Relaxed structures: amorphous SiO2/HfO2 with an oxide layer of 75% Pm and 25% Sr

Each slab has the added oxide between SiO2 below and HfO2 above. Learned potentials melted, quenched and relaxed it. DFT then relaxed only its middle, for up to 12 steps.

A slab (Hf24O107Pm6Si24Sr2), relaxed in r2SCAN:
163
Lattice="10.5 0 0 0 10.5 0 0 0 30" pbc="T T F"
O 0.076 7.246 5.468
O 2.615 6.814 5.644
O 3.907 4.44 6.049
O 7.717 6.801 5.998
O 5.443 2.107 6.135
O 1.752 9.341 6.11
O 6.523 4.466 6.186
Si 1.427 7.761 6.22
O 3.986 0.092 6.295
O 5.176 6.732 6.287
Si 9.23 7.217 6.398
Si 3.738 6.014 6.477
O 6.92 10.473 6.481
Si 5.208 3.607 6.612
O 9.103 8.836 6.583
Si 5.449 0.635 6.814
Si 6.545 5.991 6.754
Si 2.524 10.424 7.042
O 1.488 1.186 7.268
Si 8.323 10.082 7.251
O 9.539 5.99 7.442
O 9.348 0.839 7.453
O 10.342 3.313 7.482
O 1.266 7.563 7.837
Si 0.108 1.765 7.962
O 3.376 6.123 8.062
O 5.057 3.62 8.228
Si 10.142 4.735 8.262
O 5.37 0.556 8.434
O 6.45 5.825 8.404
O 2.964 9.984 8.561
O 7.96 9.428 8.678
Si 2.001 6.512 8.833
O 1.083 5.178 8.873
Si 5.653 4.68 9.292
Si 4.172 0.146 9.44
O 0.158 1.84 9.578
O 9.197 4.501 9.564
O 3.805 1.713 10.004
O 6.708 3.861 10.169
Si 8.573 9.642 10.159
O 4.661 5.32 10.338
O 10.219 9.906 10.268
O 2.395 6.598 10.431
Si 8.145 4.273 10.739
O 4.344 9.688 10.685
O 7.888 0.474 10.815
O 8.29 8.202 10.807
Si 0.301 0.832 10.851
Si 3.294 5.386 11.179
Si 3.031 2.16 11.329
O 2.684 3.832 11.3
O 1.805 1.042 11.388
O 7.901 5.655 11.612
O 8.433 3.069 11.75
Si 8.353 1.463 12.043
Si 8.466 7.186 12.032
O 9.942 1.144 12.184
O 10.017 7.015 12.408
Sr 2.922 8.67 12.397
O 3.77 5.999 12.578
O 3.737 1.974 12.778
O 7.489 7.596 13.223
O 7.431 1.175 13.292
Pm 5.977 5.736 13.304
Si 0.203 7.403 13.861
O 0.46 9.007 13.911
O 1.629 6.682 14.014
Si 3.28 1.333 14.234
O 5.017 4.022 14.289
Sr 2.478 4.396 14.278
O 3.338 10.222 14.273
O 1.831 1.902 14.623
Si 7.509 1.032 14.948
O 9.817 6.902 15.109
O 6.556 6.232 15.348
O 6.654 10.201 15.318
O 9.047 0.985 15.363
O 4.322 1.825 15.436
O 6.854 2.426 15.502
Pm 7.882 8.186 15.537
Pm 0.562 0.091 15.562
Si 5.394 3.098 15.561
O 3.878 7.34 15.937
Pm 4.389 9.687 16.345
Pm 1.467 7.038 16.51
O 2.333 4.882 16.577
O 9.595 9.082 16.765
O 5.286 4.063 16.855
Hf 5.282 6.367 16.863
O 2.108 9.363 16.964
O 6.105 8.218 17.226
O 4.78 0.491 18.312
O 0.43 5.652 18.338
O 7.14 5.592 18.416
O 0.484 0.397 18.495
Hf 2.356 4.551 18.512
O 7.559 0.237 18.595
O 7.354 2.922 18.589
Pm 9.266 4.167 18.622
O 4.343 5.672 18.605
O 2.292 7.077 18.647
Hf 9.288 9.665 18.62
O 0.987 3.111 18.974
Hf 5.711 4.009 19.005
O 4.06 8.755 18.961
Hf 2.058 9.292 19.035
O 3.754 3.095 19.069
Hf 6.071 9.305 19.082
O 7.966 8.26 19.253
O 0.195 8.43 19.369
Hf 4.253 1.372 20.026
Hf 7.572 1.588 20.136
Hf 0.74 6.692 20.14
Hf 0.443 1.566 20.151
Hf 7.412 6.577 20.166
Hf 3.884 7.025 20.181
O 9.282 2.702 20.325
O 2.358 0.453 20.403
O 5.789 7.798 20.428
O 5.802 2.589 20.497
O 9.314 5.675 20.495
O 9.344 0.187 20.585
O 2.339 5.363 20.553
O 5.874 0.091 20.663
O 5.883 5.237 20.664
O 2.279 8.114 20.806
O 0.586 1.301 22.285
O 4.077 1.301 22.285
O 7.583 1.296 22.282
O 0.59 6.548 22.266
O 4.073 6.549 22.267
O 7.583 6.543 22.264
O 0.585 4.019 22.478
O 4.085 4.02 22.478
O 7.584 4.014 22.468
O 0.588 9.273 22.468
O 4.083 9.273 22.468
O 7.585 9.269 22.461
Hf 2.334 5.136 22.756
Hf 5.835 5.13 22.752
Hf 9.335 5.13 22.752
Hf 2.335 10.392 22.765
Hf 5.835 10.386 22.76
Hf 9.336 10.386 22.761
Hf 7.585 7.795 23.847
Hf 0.584 2.549 23.872
Hf 4.084 2.55 23.871
Hf 7.585 2.547 23.868
Hf 0.587 7.796 23.852
Hf 4.083 7.798 23.853
O 9.334 1.249 24.24
O 2.334 1.254 24.247
O 5.835 1.251 24.238
O 2.333 6.503 24.231
O 5.833 6.502 24.218
O 9.336 6.499 24.22
O 2.335 3.698 24.291
O 5.838 3.696 24.29
O 9.331 3.694 24.289
O 2.335 8.946 24.284
O 5.837 8.942 24.279
O 9.333 8.939 24.277

A slab (Hf24O107Pm6Si24Sr2), relaxed in r2SCAN:
163
Lattice="10.5 0 0 0 10.5 0 0 0 29" pbc="T T F"
O 3.533 9.895 5.146
O 1.272 0.677 5.235
O 3.287 2.171 5.202
O 3.229 7.18 5.496
O 9.991 2.781 5.589
Si 2.821 0.724 5.749
O 2.45 4.68 5.713
O 9.232 0.253 5.938
O 5.011 3.895 5.89
Si 0.002 1.269 5.996
O 7.404 2.807 6.046
Si 3.462 3.5 6.109
Si 3.416 8.642 6.177
Si 2.376 6.126 6.407
Si 8.826 3.444 6.517
O 8.62 5.064 6.616
O 0.836 6.633 6.569
Si 6.089 3.212 6.893
O 1.993 8.897 6.973
O 4.726 8.61 7.11
O 7.237 9.408 7.064
Si 8.752 9.887 7.238
O 6.768 6.92 7.31
O 3.221 0.674 7.355
O 9.786 8.64 7.41
Si 0.744 7.982 7.499
O 0.48 1.343 7.556
O 5.498 1.942 7.715
O 3.233 3.182 7.708
Si 7.53 5.58 7.732
Si 6.188 8.374 7.728
O 6.457 4.384 7.945
O 3.021 6.167 7.922
O 9.069 2.975 8.059
Si 3.953 1.817 8.257
O 8.807 0.345 8.557
Si 9.789 1.639 8.616
O 1.099 7.498 9.033
O 8.286 5.742 9.147
O 6.144 8.604 9.347
Si 2.495 6.71 9.384
O 3.743 2.001 9.817
O 3.632 7.789 9.788
O 10.332 1.881 10.092
Si 4.821 8.689 10.326
O 4.329 10.212 10.341
Si 7.933 5.641 10.726
O 2.407 5.729 10.675
O 6.369 5.121 10.922
Si 3.495 0.928 10.992
O 1.952 0.705 11.244
O 10.074 10.013 11.209
O 8.135 7.129 11.326
Si 0.322 0.929 11.354
Pm 7.979 9.413 11.361
O 8.766 4.695 11.738
O 5.414 8.359 11.795
O 6.876 0.741 12.226
O 4.191 1.545 12.315
Si 2.881 5.596 12.266
O 4.223 4.642 12.373
Si 5.842 4.654 12.377
O 0.062 1.773 12.693
O 3.374 7.056 12.821
O 6.246 3.103 12.852
Si 5.72 1.531 12.958
Si 4.392 8.328 13.122
O 3.383 9.565 13.22
Pm 8.827 2.995 13.32
O 1.784 5.035 13.261
Pm 8.632 6.445 13.515
O 8.386 8.909 13.473
O 6.494 5.479 13.588
O 5.28 8.142 14.434
Pm 2.853 1.072 14.508
O 5.376 1.083 14.473
O 9.579 4.661 14.49
Si 9.201 9.096 14.853
O 10.022 7.703 14.963
Sr 1.979 8.033 14.995
O 10.285 10.337 14.971
Pm 1.18 4.405 15.395
Sr 4.959 4.758 15.431
O 0.877 2.081 15.477
O 8.755 2.15 15.67
O 3.337 2.914 15.825
Si 10.087 1.214 15.871
O 2.904 6.023 15.909
Pm 5.657 9.78 15.909
O 3.247 9.902 15.931
O 8.089 9.487 15.963
O 9.9 0.798 17.476
O 7.134 4.473 17.483
O 9.669 4.477 17.646
O 1.874 8.003 17.626
O 4.614 0.788 17.662
O 7.286 0.869 17.712
O 1.867 4.374 17.681
O 4.419 4.528 17.75
O 7.11 7.833 17.692
O 4.437 8.005 17.656
O 2.038 0.978 17.793
Hf 8.303 2.744 17.825
O 9.607 7.849 17.828
Hf 3.13 2.706 17.906
Hf 3.049 6.244 17.92
Hf 3.081 9.706 18.017
Hf 8.345 6.161 18.116
Hf 8.336 9.555 18.062
Hf 5.825 0.925 19.239
Hf 0.488 4.399 19.227
Hf 5.747 4.428 19.227
Hf 0.526 7.943 19.238
Hf 5.699 7.888 19.235
Hf 0.583 0.959 19.254
O 6.903 2.733 19.331
O 1.584 6.18 19.39
O 9.563 2.604 19.511
O 1.635 2.711 19.508
O 6.894 6.116 19.521
O 6.865 9.617 19.463
O 1.613 9.681 19.503
O 4.381 2.653 19.606
O 9.571 6.106 19.721
O 4.34 6.224 19.656
O 4.349 9.668 19.689
O 9.604 9.75 19.66
O 5.475 0.924 21.338
O 5.476 4.421 21.339
O 5.477 7.922 21.335
O 0.226 0.914 21.352
O 0.228 4.415 21.355
O 0.228 7.918 21.356
O 2.948 0.918 21.534
O 8.2 0.927 21.545
O 2.95 4.421 21.537
O 8.202 4.424 21.544
O 2.947 7.921 21.532
O 8.204 7.926 21.544
Hf 4.067 2.67 21.82
Hf 9.318 2.674 21.839
Hf 4.066 6.173 21.819
Hf 9.319 6.173 21.84
Hf 4.066 9.671 21.817
Hf 9.318 9.676 21.838
Hf 1.486 0.916 22.932
Hf 6.727 0.926 22.927
Hf 1.487 4.417 22.934
Hf 6.728 4.425 22.927
Hf 1.486 7.918 22.934
Hf 6.728 7.925 22.924
O 0.195 2.667 23.308
O 5.437 2.677 23.295
O 0.191 6.166 23.312
O 5.435 6.178 23.293
O 0.191 9.674 23.311
O 5.435 9.675 23.291
O 2.637 2.667 23.351
O 7.878 2.677 23.362
O 2.634 6.172 23.352
O 7.875 6.175 23.356
O 2.635 9.665 23.352
O 7.875 9.677 23.357

A slab (Hf24O107Pm6Si24Sr2), relaxed in r2SCAN:
163
Lattice="10.5 0 0 0 10.5 0 0 0 29" pbc="T T F"
O 6.418 1.572 5.149
O 4.098 6.416 5.15
O 6.151 4.342 5.175
O 1.29 6.825 5.194
O 8.534 3.008 5.322
O 9.166 7.465 5.294
O 7.341 9.453 5.455
O 0.769 2.7 5.721
Si 6.956 3.012 5.718
O 6.619 6.899 5.726
O 4.811 10.078 5.714
O 10.021 4.987 5.784
Si 5.498 5.743 5.782
Si 6.309 0.128 5.908
Si 10.364 6.546 5.924
Si 2.75 7.057 5.889
Si 7.791 7.989 6.009
Si 9.867 3.431 6.129
O 2.774 8.665 6.12
O 2.642 0.963 6.179
Si 3.431 10.082 6.542
Si 2.055 2.389 6.677
O 3.116 3.634 6.697
O 5.06 5.32 7.288
O 2.64 6.227 7.283
O 6.863 2.955 7.351
O 6.517 0.387 7.493
O 10.346 6.828 7.535
Si 3.524 4.917 7.642
O 8.091 8.083 7.616
O 9.66 3.035 7.704
O 3.594 10.123 8.149
O 1.585 2.335 8.235
Si 6.589 1.735 8.379
Si 9.029 7.041 8.455
O 8.13 5.674 8.629
O 5.019 1.697 9.004
Si 0.242 3.022 8.951
O 3.555 4.745 9.253
Si 4.121 0.423 9.429
O 0.402 4.566 9.489
O 7.474 1.582 9.697
O 9.779 7.067 9.905
Si 7.465 5.544 10.064
O 4.638 7.088 10.13
O 6.055 4.779 10.176
O 10.343 2.158 10.256
Si 4.546 5.459 10.319
O 4.975 9.784 10.327
O 2.912 0.849 10.397
Si 10.226 5.602 10.584
O 7.217 7.018 10.688
O 8.686 4.899 10.924
Si 4.662 8.365 11.139
Pm 7.232 0.282 11.525
O 4.105 5.213 11.826
Si 2.837 1.347 11.934
Si 10.325 2.02 11.9
O 0.513 5.865 11.911
O 3.801 2.622 12.083
O 3.369 8.234 12.064
O 8.468 8.808 12.119
Si 7.362 7.641 12.174
O 5.923 8.492 12.229
O 9.36 0.764 12.29
O 1.347 1.744 12.374
O 1.035 9.279 12.526
O 9.885 3.319 12.722
O 3.301 0.123 12.908
Si 3.926 4.025 12.921
Sr 7.649 4.144 12.961
Si 2.511 9.167 13.118
O 6.194 1.092 13.309
O 7.511 6.593 13.355
Hf 9.883 9.433 13.534
O 5.334 3.874 13.723
O 2.702 4.318 13.852
Pm 0.614 4.879 13.938
O 10.181 7.823 14.75
O 2.65 8.794 14.669
O 7.998 9.56 14.676
Hf 5.679 2.206 14.832
O 8.018 2.381 14.902
Sr 5.047 9.571 14.868
O 10.381 0.308 15.016
O 8.784 4.859 15.341
O 4.028 1.38 15.353
Pm 8.148 7.137 15.579
O 0.756 3.447 15.698
Hf 8.52 0.483 15.843
Pm 1.834 1.519 16.039
Si 8.075 3.581 16.005
O 6.466 3.862 16.247
O 6.171 7.975 16.231
O 6.484 0.92 16.392
Pm 0.915 8.287 16.801
O 8.787 2.946 17.334
O 1.72 6.255 17.302
O 9.162 9.838 17.353
O 9.457 6.666 17.504
O 2.059 10.197 17.524
Pm 0.336 4.482 17.626
O 4.157 2.87 17.672
O 4.299 6.278 17.707
O 4.762 9.776 17.93
Hf 5.378 4.552 17.953
Hf 5.476 1.223 18.131
Hf 5.615 7.827 18.081
O 1.436 2.398 18.162
O 6.811 5.95 18.287
O 6.419 3.083 18.908
O 7.135 0.753 19.116
Hf 2.763 6.377 19.112
O 1.805 8.145 19.11
O 7.245 8.304 19.114
Hf 8.499 6.546 19.226
Hf 3.061 9.695 19.164
Hf 8.29 2.655 19.34
Hf 2.861 3 19.314
Hf 8.618 9.832 19.282
O 1.73 4.682 19.471
O 9.204 4.556 19.624
O 3.987 1.126 19.694
O 4.284 4.616 19.723
O 4.264 8.014 19.737
O 9.568 1.122 19.791
O 9.641 8.146 19.83
O 3.034 2.853 21.413
O 8.284 2.853 21.416
O 3.034 6.355 21.414
O 8.284 6.353 21.416
O 3.035 9.852 21.413
O 8.284 9.851 21.415
O 0.311 2.85 21.616
O 5.563 2.852 21.611
O 0.312 6.349 21.614
O 5.563 6.351 21.61
O 0.313 9.85 21.613
O 5.562 9.852 21.61
Hf 4.452 1.103 21.898
Hf 9.701 1.098 21.901
Hf 4.451 4.602 21.897
Hf 9.7 4.599 21.902
Hf 4.45 8.102 21.896
Hf 9.7 8.099 21.901
Hf 1.787 2.849 23.001
Hf 7.037 2.85 23.001
Hf 1.788 6.349 23.001
Hf 7.037 6.351 23.001
Hf 1.789 9.848 23
Hf 7.036 9.851 23
O 0.642 1.098 23.426
O 3.084 1.101 23.37
O 5.891 1.102 23.423
O 8.333 1.1 23.373
O 0.642 4.599 23.429
O 3.083 4.601 23.369
O 5.892 4.603 23.424
O 8.332 4.602 23.375
O 0.644 8.099 23.426
O 3.084 8.102 23.372
O 5.892 8.102 23.422
O 8.333 8.102 23.375

A slab (Hf24O107Pm6Si24Sr2), relaxed in r2SCAN:
163
Lattice="10.5 0 0 0 10.5 0 0 0 29" pbc="T T F"
O 2.559 4.74 5.089
O 4.433 6.752 5.103
O 5.259 4.156 5.159
O 10.474 4.151 5.426
Si 4.066 5.213 5.537
O 2.59 8.597 5.535
O 5.955 1.586 5.643
O 5.133 9.379 5.598
O 7.864 3.404 5.836
O 10.284 9.016 5.814
Si 4.122 8.143 5.942
Si 6.244 3.152 6.023
Si 1.242 4.993 6.04
O 0.971 6.608 6.072
O 7.634 10.082 6.1
Si 1.165 8.214 6.243
Si 6.064 0.06 6.257
Si 9.262 3.897 6.501
Si 8.955 9.348 6.739
O 3.843 5.244 7.136
O 9.126 5.378 7.143
O 8.441 7.936 7.313
O 4.256 7.725 7.54
O 5.896 3.523 7.569
O 1.379 4.453 7.592
O 9.848 2.943 7.715
O 5.434 0.229 7.757
O 1.408 8.662 7.776
O 6.817 6.023 7.916
Si 8.358 6.497 7.993
O 9.446 10.3 7.953
Si 3.867 6.323 8.329
Si 6.134 4.733 8.63
Si 0.545 3.571 8.69
O 2.469 6.558 9.093
O 1.489 2.349 9.215
Si 1.897 8.089 9.2
Si 5.766 0.28 9.349
O 4.816 5.45 9.345
Si 8.792 0.118 9.375
O 7.329 0.787 9.373
O 8.916 6.658 9.519
O 7.012 4.126 9.851
O 3.102 8.88 9.884
O 0.163 4.427 9.989
O 5.662 9.285 9.994
O 10.042 0.822 10.072
O 0.587 8.067 10.135
O 8.57 9.191 10.101
O 4.718 1.201 10.215
Si 9.495 7.92 10.327
Si 0.941 1.511 10.471
O 2.163 0.614 10.913
Si 4.387 8.758 10.889
Si 3.657 0.896 11.488
Si 7.258 3.714 11.46
O 4.574 7.319 11.528
O 8.094 2.269 11.559
O 0.311 2.249 11.787
Sr 3.688 4.553 11.757
O 9.452 7.712 11.955
O 4.153 9.926 12.037
O 5.865 3.616 12.194
O 8.197 4.768 12.212
Pm 10.344 5.282 12.159
Si 9.367 1.687 12.345
O 9.364 0.035 12.478
O 3.566 2.089 12.548
O 1.61 4.371 13.045
Si 9.224 8.99 12.98
O 7.695 8.817 13.445
Pm 5.458 6.983 13.636
O 1.599 0.298 13.834
O 9.508 2.398 13.781
O 4.348 5.115 14.152
O 10.344 8.741 14.151
Pm 1.665 2.559 14.308
Sr 5.307 2.662 14.345
O 7.212 0.715 14.633
O 9.834 5.93 14.676
O 5.582 9.122 14.754
Si 7.124 9.61 14.788
Si 0.764 9.97 14.851
O 3.62 7.464 14.989
O 6.941 6.247 15.179
O 3.594 1.006 15.537
Hf 8.372 5.053 15.544
O 10.112 0.286 15.619
Hf 8.755 1.712 15.589
Hf 3.706 9.495 15.584
O 3.092 3.565 15.912
Hf 3.406 5.626 15.864
O 7.277 3.211 15.987
O 7.932 8.978 16.024
O 1.635 9.12 15.954
O 10.128 3.14 16.213
Pm 10.243 7.655 16.395
O 1.671 6.112 17.092
O 4.848 5.948 17.212
O 8.622 6.14 17.216
Pm 6.44 7.696 17.216
O 4.543 9.117 17.248
O 1.601 1.121 17.401
Hf 3.395 2.119 17.43
O 5.266 1.115 17.483
O 8.527 1.404 17.633
Hf 0.215 2.444 18.043
Hf 6.651 2.443 18.001
O 4.805 3.444 18.269
O 9.887 9.12 18.308
O 1.968 3.473 18.412
O 6.854 9.304 18.833
O 7.13 4.121 18.969
O 10.079 4.114 18.965
Hf 1.502 5.325 18.988
Pm 1.593 9.896 19.012
Hf 5.159 5.199 19.091
Hf 4.938 10.181 19.105
Hf 8.548 10.367 19.064
Hf 8.633 5.466 19.158
O 3.433 1.141 19.403
O 6.76 6.552 19.438
O 3.33 5.987 19.546
O 10.389 6.567 19.541
O 3.502 8.957 19.538
O 10.292 1.127 19.568
O 6.855 1.279 19.621
O 1.593 0.021 21.214
O 5.091 0.022 21.214
O 8.594 0.022 21.215
O 1.591 5.272 21.213
O 5.092 5.273 21.213
O 8.593 5.272 21.212
O 1.592 2.547 21.406
O 5.092 2.548 21.409
O 8.59 2.548 21.406
O 1.591 7.799 21.404
O 5.092 7.799 21.408
O 8.591 7.798 21.406
Hf 3.341 1.432 21.697
Hf 6.841 1.433 21.697
Hf 10.34 1.432 21.696
Hf 3.341 6.684 21.695
Hf 6.841 6.684 21.695
Hf 10.341 6.683 21.695
Hf 1.592 4.018 22.796
Hf 5.092 4.019 22.796
Hf 8.592 4.019 22.796
Hf 1.592 9.268 22.797
Hf 5.093 9.269 22.798
Hf 8.593 9.268 22.798
O 3.342 0.062 23.172
O 6.841 0.061 23.171
O 10.342 0.063 23.171
O 3.342 2.872 23.222
O 6.841 2.871 23.224
O 10.341 2.872 23.219
O 3.341 5.313 23.169
O 6.843 5.312 23.169
O 10.341 5.313 23.169
O 3.341 8.121 23.221
O 6.842 8.12 23.223
O 10.342 8.12 23.221

A slab (Hf24O107Pm6Si24Sr2), relaxed in r2SCAN:
163
Lattice="10.5 0 0 0 10.5 0 0 0 29" pbc="T T F"
O 8.712 0.802 5.098
O 0.924 1.578 5.213
O 3.571 0.845 5.265
O 9.361 3.34 5.34
O 3.072 6.178 5.254
O 2.744 3.464 5.354
O 8.337 8.736 5.539
O 6.132 10.405 5.496
Si 9.87 1.815 5.677
O 0.664 5.128 5.661
O 8.807 6.131 5.749
O 4.128 8.732 5.724
Si 2.43 1.911 5.782
Si 7.721 10.218 5.841
Si 2.249 4.91 5.902
Si 4.583 10.281 6.023
Si 9.651 4.77 6.084
Si 3.612 7.319 6.31
Si 8.448 7.494 6.58
O 4.711 6.505 7.188
O 9.931 1.533 7.281
O 7.008 7.413 7.274
O 2.352 7.602 7.32
O 2.51 1.845 7.409
O 2.392 4.998 7.527
O 7.852 10.403 7.454
O 4.439 0.126 7.626
O 9.295 4.494 7.656
O 9.434 7.773 7.858
O 7.606 2.42 7.95
O 6.715 4.896 8.038
Si 6.062 6.389 8.048
Si 8.604 1.15 8.135
Si 3.667 1.329 8.427
Si 7.96 3.932 8.409
Si 2.115 6.365 8.358
O 4.771 2.489 8.804
O 0.683 6.51 9.093
Si 10.195 7.824 9.245
O 0.362 9.319 9.431
O 3.069 0.444 9.606
O 9.07 0.817 9.641
O 5.701 6.781 9.569
O 3.085 6.407 9.662
O 8.289 3.975 9.979
Si 10.278 0.026 10.401
Si 4.549 3 10.387
O 4.581 4.575 10.523
Si 4.492 6.205 10.506
O 9.273 7.593 10.535
Sr 0.821 3.969 10.727
O 0.886 1.186 10.755
Si 2.507 0.915 11.044
O 3.087 2.495 10.999
O 5.663 2.242 11.229
Si 8.111 4.345 11.599
O 9.819 9.833 11.77
O 4.436 6.93 11.932
O 9.565 4.868 12
O 6.922 5.32 11.974
Si 9.725 8.213 12.011
O 2.839 10.339 12.129
O 7.112 0.227 12.257
O 7.919 2.862 12.315
Si 6.712 1.81 12.352
O 0.691 7.615 12.392
O 1.53 4.206 12.88
O 8.691 7.771 13.132
Pm 2.832 8.247 13.053
Pm 6.605 6.844 13.569
Si 6.79 0.004 13.882
O 6.061 1.579 13.877
Pm 10.335 5.841 13.922
O 2.08 1.806 14.204
Si 1.792 3.434 14.25
O 5.783 9.293 14.229
O 8.083 0.081 14.773
O 1.85 6.665 14.785
O 1.877 9.643 14.844
O 3.118 4.033 14.965
O 8.316 5.877 14.952
O 0.386 3.687 15.1
O 4.081 7.608 15.121
Si 1.663 0.693 15.348
O 5.735 5.371 15.313
O 0.096 0.879 15.697
Sr 4.72 2.266 15.88
Hf 3.825 5.6 16.039
O 7.218 7.92 16.209
Hf 1.981 8.048 16.193
Hf 5.33 8.697 16.34
Hf 9.685 2.626 16.423
Pm 8.985 9.527 16.454
O 2.61 0.981 16.643
Hf 7.258 5.803 16.58
O 8.247 3.988 16.878
O 0.146 7.87 16.898
O 5.758 0.099 16.959
O 3.465 9.151 17.236
O 4.128 4.141 17.392
O 2.618 6.559 17.469
O 5.194 6.848 17.476
O 8.763 1.13 17.611
O 0.155 3.322 17.914
O 6.217 2.832 18.224
O 0.708 10.241 18.361
Hf 2.582 10.479 18.539
O 7.907 6.266 18.644
Hf 6.503 0.903 18.699
O 7.787 9.467 18.745
Pm 0.773 6.934 19.045
O 2.715 2.068 19.089
Hf 4.421 3.421 19.219
Hf 4.042 6.868 19.227
Pm 8.387 3.617 19.276
Hf 9.461 0.132 19.462
Hf 1.285 3.422 19.546
O 2.59 4.957 19.52
O 2.58 8.319 19.503
Hf 7.653 7.729 19.843
O 5.035 1.443 19.922
O 5.199 5.166 19.944
O 5.587 8.193 19.866
O 7.914 1.473 19.953
O 0.016 1.783 20.037
O 10.35 4.969 19.971
O 9.8 8.542 19.961
O 3.759 3.35 21.582
O 9.013 3.369 21.581
O 3.764 6.84 21.588
O 9.016 6.868 21.58
O 3.758 10.363 21.591
O 9.011 10.357 21.59
O 1.036 3.361 21.783
O 6.288 3.359 21.769
O 1.043 6.862 21.78
O 6.289 6.856 21.771
O 1.037 10.359 21.796
O 6.283 10.36 21.785
Hf 5.167 1.611 22.072
Hf 10.424 1.611 22.074
Hf 5.168 5.106 22.066
Hf 10.423 5.114 22.067
Hf 5.175 8.605 22.069
Hf 10.423 8.609 22.079
Hf 2.507 3.357 23.171
Hf 7.752 3.364 23.162
Hf 2.507 6.853 23.173
Hf 7.757 6.859 23.162
Hf 2.508 10.357 23.179
Hf 7.755 10.361 23.17
O 3.798 1.61 23.548
O 9.043 1.618 23.536
O 3.797 5.097 23.542
O 9.044 5.118 23.533
O 3.799 8.601 23.536
O 9.047 8.61 23.545
O 1.357 1.612 23.604
O 6.605 1.617 23.595
O 1.354 5.112 23.6
O 6.602 5.11 23.591
O 1.359 8.604 23.609
O 6.608 8.607 23.593

A slab (Hf24O107Pm6Si24Sr2), relaxed in r2SCAN:
163
Lattice="10.5 0 0 0 10.5 0 0 0 29" pbc="T T F"
O 4.519 5.859 5.065
O 6.736 7.377 5.204
O 4.384 8.617 5.167
O 4.951 3.143 5.4
O 8.844 5.83 5.542
O 5.227 0.574 5.602
Si 5.155 7.275 5.588
O 8.979 3.137 5.741
O 2.621 10.382 5.854
O 0.638 4.596 5.999
Si 4.517 4.554 6.056
Si 8.043 7.101 6.139
Si 4.161 9.939 6.073
O 8.569 0.456 6.247
O 9.036 8.365 6.201
O 1.422 2.11 6.309
Si 9.541 4.578 6.258
Si 5.426 1.963 6.417
O 3.075 4.313 6.749
Si 8.461 1.982 6.763
Si 1.598 0.597 6.89
Si 1.624 3.633 6.863
O 6.899 2.22 6.982
Si 9.264 9.726 7.037
O 0.322 10.137 7.082
O 5.689 4.797 7.163
O 5.017 7.252 7.214
O 7.51 6.721 7.636
O 4.37 9.854 7.713
O 4.508 1.939 7.771
O 9.303 4.631 7.891
Si 6.006 6.187 7.935
O 9.339 2.092 8.144
O 2.257 0.732 8.368
O 1.1 3.578 8.416
O 8.564 9.489 8.505
Si 3.866 0.668 8.554
Si 10.008 3.449 8.776
O 5.601 6.041 9.479
O 4.416 0.452 10.045
Si 9.056 9.683 10.053
O 0.125 10.194 10.241
O 9.484 3.565 10.3
O 4.697 8.284 10.352
O 3.111 6.218 10.533
Si 4.658 6.688 10.614
O 7.879 0.156 10.679
O 8.985 8.281 10.803
O 1.821 1.546 10.901
O 6.814 3.873 10.875
O 0.525 6.547 10.929
Si 4.392 9.68 11.049
Si 1.347 0.015 11.299
O 4.103 3.024 11.262
O 1.728 4.142 11.269
Si 8.366 4.263 11.311
O 8.525 5.862 11.285
Si 1.843 5.751 11.448
O 2.778 9.601 11.493
Si 9.602 7.033 11.624
Si 2.521 2.792 11.669
Si 5.643 3.191 11.779
Si 7.022 0.375 12.047
O 5.228 6.359 12.071
O 5.646 9.881 12.122
O 6.195 1.749 12.154
O 8.698 3.78 12.81
O 0.75 10.341 12.786
O 2.006 6.106 12.994
O 2.121 2.433 13.188
O 5.496 3.976 13.19
O 9.826 7.435 13.171
O 8.066 0.45 13.261
Pm 10.332 2.192 13.498
Si 5.473 5.577 13.509
Pm 1.753 8.337 13.805
O 6.835 6.184 14.073
O 4.254 5.91 14.48
Pm 9.178 9.478 14.704
Sr 5.344 8.126 14.805
Pm 2.444 4.574 14.909
Pm 8.674 5.032 14.898
O 3.305 9.43 14.929
Sr 6.004 1.56 15.14
O 0.015 0.843 15.15
O 0.238 3.739 15.191
Pm 2.295 0.871 15.471
O 3.724 2.787 15.591
O 7.423 3.366 15.556
O 0.533 8.445 15.555
O 7.182 9.267 15.579
O 2.171 4.675 17.128
O 9.038 4.796 17.182
O 5.551 4.694 17.326
O 5.477 7.541 17.257
O 8.947 7.457 17.277
O 9.123 9.93 17.264
O 2.04 10.027 17.32
O 5.376 10.057 17.282
O 1.895 2.138 17.363
O 5.65 2.186 17.414
O 9.083 2.244 17.434
O 2.175 7.466 17.419
Hf 0.255 3.486 17.497
Hf 3.922 3.474 17.635
Hf 7.318 3.507 17.645
Hf 0.328 8.704 17.597
Hf 7.283 8.828 17.572
Hf 3.772 8.825 17.758
Hf 2.088 6.057 18.841
Hf 5.561 6.144 18.813
Hf 9.035 6.143 18.821
Hf 5.528 0.831 18.916
Hf 9.079 0.858 18.873
O 0.321 4.956 18.916
Hf 1.975 0.857 18.955
O 7.295 10.244 19.023
O 3.796 4.987 19.079
O 7.335 5.012 19.066
O 0.299 10.196 19.124
O 3.737 10.211 19.218
O 3.794 2.241 19.271
O 7.313 2.242 19.345
O 0.302 2.261 19.325
O 0.272 7.469 19.25
O 3.866 7.514 19.336
O 7.254 7.525 19.266
O 2.054 1.11 20.997
O 5.546 1.108 20.998
O 9.041 1.108 20.999
O 2.05 6.366 20.972
O 5.543 6.361 20.976
O 9.042 6.363 20.973
O 2.05 3.636 21.182
O 5.546 3.634 21.193
O 9.046 3.634 21.188
O 2.053 8.893 21.17
O 5.555 8.891 21.173
O 9.05 8.891 21.171
Hf 0.299 2.522 21.48
Hf 3.797 2.519 21.484
Hf 7.295 2.52 21.486
Hf 0.301 7.776 21.451
Hf 3.802 7.774 21.452
Hf 7.301 7.773 21.455
Hf 2.049 5.114 22.561
Hf 5.546 5.114 22.568
Hf 9.047 5.114 22.563
Hf 2.053 10.352 22.575
Hf 5.553 10.352 22.577
Hf 9.051 10.352 22.576
O 0.3 1.147 22.95
O 0.297 6.406 22.922
O 3.795 6.406 22.93
O 7.295 6.407 22.931
O 3.799 1.146 22.959
O 7.295 1.148 22.96
O 0.3 3.967 22.997
O 3.794 3.964 23.005
O 7.298 3.967 23.003
O 0.302 9.204 22.989
O 3.804 9.202 22.989
O 7.304 9.203 22.994
